Relaxed surfaces of GaTi3N2 (P63/mmc)

Miller indices refer to the conventional cell with roughly a = 3.0 Å, c = 18.1 Å. A slab's termination, or an adsorbate's site, needn't be the most stable one. Unless it was free, the lattice is the bulk crystal's, which may come from another functional.

A (0001) slab with F added as an adsorbate (FGa14N28Ti42), relaxed in r2SCAN with the first 42 atoms held:
85
Lattice="-1.4995 7.7918 0 -7.4977 2.5973 0 0 0 30.6437" pbc="T T F"
Ga 0 0 6.092
Ga -4.499 2.597 6.092
Ga -1.5 2.597 6.092
Ga -5.998 5.195 6.092
Ga -2.999 5.195 6.092
Ga -7.498 7.792 6.092
Ga -4.499 7.792 6.092
Ti -1.5 0.866 8.228
Ti -5.998 3.463 8.228
Ti -2.999 3.463 8.228
Ti -7.498 6.06 8.228
Ti -4.499 6.06 8.228
Ti -1.5 6.06 8.228
Ti -5.998 8.658 8.228
N -2.999 1.732 9.39
N -7.498 4.329 9.39
N -4.499 4.329 9.39
N -1.5 4.329 9.39
N -5.998 6.926 9.39
N -2.999 6.926 9.39
N -7.498 9.523 9.39
Ti 0 0 10.625
Ti -4.499 2.597 10.625
Ti -1.5 2.597 10.625
Ti -5.998 5.195 10.625
Ti -2.999 5.195 10.625
Ti -7.498 7.792 10.625
Ti -4.499 7.792 10.625
N -1.5 0.866 11.869
N -5.998 3.463 11.869
N -2.999 3.463 11.869
N -7.498 6.06 11.869
N -4.499 6.06 11.869
N -1.5 6.06 11.869
N -5.998 8.658 11.869
Ti -2.999 1.732 12.993
Ti -7.498 4.329 12.993
Ti -4.499 4.329 12.993
Ti -1.5 4.329 12.993
Ti -5.998 6.926 12.993
Ti -2.999 6.926 12.993
Ti -7.498 9.523 12.993
Ga 0 0 15.153
Ga -4.498 2.597 15.155
Ga -1.499 2.598 15.155
Ga -5.999 5.194 15.155
Ga -2.999 5.195 15.155
Ga -7.498 7.793 15.155
Ga -4.497 7.792 15.155
Ti -3 1.732 17.319
Ti -7.496 4.328 17.322
Ti -4.498 4.329 17.319
Ti -1.499 4.328 17.319
Ti -5.998 6.926 17.321
Ti -2.999 6.928 17.322
Ti -7.499 9.522 17.322
N -1.496 0.866 18.429
N -6 3.46 18.429
N -2.999 3.463 18.427
N -7.501 6.06 18.422
N -4.497 6.057 18.422
N -1.501 6.063 18.429
N -5.996 8.66 18.422
Ti 0 0 19.697
Ti -4.501 2.602 19.677
Ti -1.502 2.593 19.677
Ti -6.004 5.187 19.662
Ti -2.994 5.194 19.677
Ti -7.501 7.8 19.662
Ti -4.49 7.791 19.662
N -3.006 1.742 20.912
N -4.486 4.329 20.912
N -1.506 4.318 20.912
N -5.998 6.926 20.919
N -7.499 4.331 20.961
N -3 6.924 20.961
N -7.495 9.523 20.961
Ti -1.522 0.876 22.036
Ti -5.978 3.477 22.036
Ti -2.999 3.463 22.013
Ti -4.528 6.031 21.984
Ti -1.497 6.035 22.036
Ti -7.508 6.101 21.984
Ti -5.958 8.646 21.984
F 0 0 23.243

A (0001) slab with F added as an adsorbate (FGa14N28Ti42), relaxed in r2SCAN with the first 42 atoms held:
85
Lattice="-1.4995 7.7918 0 -7.4977 2.5973 0 0 0 30.6437" pbc="T T F"
Ga 0 0 6.092
Ga -4.499 2.597 6.092
Ga -1.5 2.597 6.092
Ga -5.998 5.195 6.092
Ga -2.999 5.195 6.092
Ga -7.498 7.792 6.092
Ga -4.499 7.792 6.092
Ti -1.5 0.866 8.228
Ti -5.998 3.463 8.228
Ti -2.999 3.463 8.228
Ti -7.498 6.06 8.228
Ti -4.499 6.06 8.228
Ti -1.5 6.06 8.228
Ti -5.998 8.658 8.228
N -2.999 1.732 9.39
N -7.498 4.329 9.39
N -4.499 4.329 9.39
N -1.5 4.329 9.39
N -5.998 6.926 9.39
N -2.999 6.926 9.39
N -7.498 9.523 9.39
Ti 0 0 10.625
Ti -4.499 2.597 10.625
Ti -1.5 2.597 10.625
Ti -5.998 5.195 10.625
Ti -2.999 5.195 10.625
Ti -7.498 7.792 10.625
Ti -4.499 7.792 10.625
N -1.5 0.866 11.869
N -5.998 3.463 11.869
N -2.999 3.463 11.869
N -7.498 6.06 11.869
N -4.499 6.06 11.869
N -1.5 6.06 11.869
N -5.998 8.658 11.869
Ti -2.999 1.732 12.993
Ti -7.498 4.329 12.993
Ti -4.499 4.329 12.993
Ti -1.5 4.329 12.993
Ti -5.998 6.926 12.993
Ti -2.999 6.926 12.993
Ti -7.498 9.523 12.993
Ga -7.495 2.596 15.154
Ga -4.499 2.593 15.155
Ga -1.503 2.6 15.155
Ga -5.998 5.195 15.155
Ga -3 5.197 15.154
Ga -7.5 7.79 15.154
Ga -4.495 7.793 15.155
Ti -2.999 1.732 17.327
Ti -7.496 4.327 17.318
Ti -4.498 4.331 17.318
Ti -1.501 4.332 17.316
Ti -6 6.925 17.318
Ti -2.995 6.925 17.316
Ti -7.5 9.521 17.316
N -1.504 0.867 18.43
N -6.003 3.461 18.425
N -2.998 3.459 18.43
N -7.496 6.066 18.425
N -4.494 6.057 18.425
N -1.5 6.06 18.437
N -5.995 8.66 18.43
Ti -5.998 5.195 19.648
Ti -0.015 0.005 19.677
Ti -4.506 2.601 19.682
Ti -1.492 2.602 19.682
Ti -2.996 5.179 19.677
Ti -7.486 7.803 19.677
Ti -4.498 7.783 19.682
N -2.999 1.732 20.859
N -7.511 4.331 20.946
N -4.494 4.316 20.946
N -1.499 4.328 20.942
N -5.989 6.936 20.946
N -3 6.926 20.942
N -7.497 9.524 20.942
Ti -6.017 3.467 21.975
Ti -4.493 6.042 21.975
Ti -7.485 6.074 21.975
Ti -1.5 6.06 21.989
Ti -1.552 0.894 22.079
Ti -2.997 3.403 22.079
Ti -5.948 8.689 22.079
F -2.999 1.732 23.386
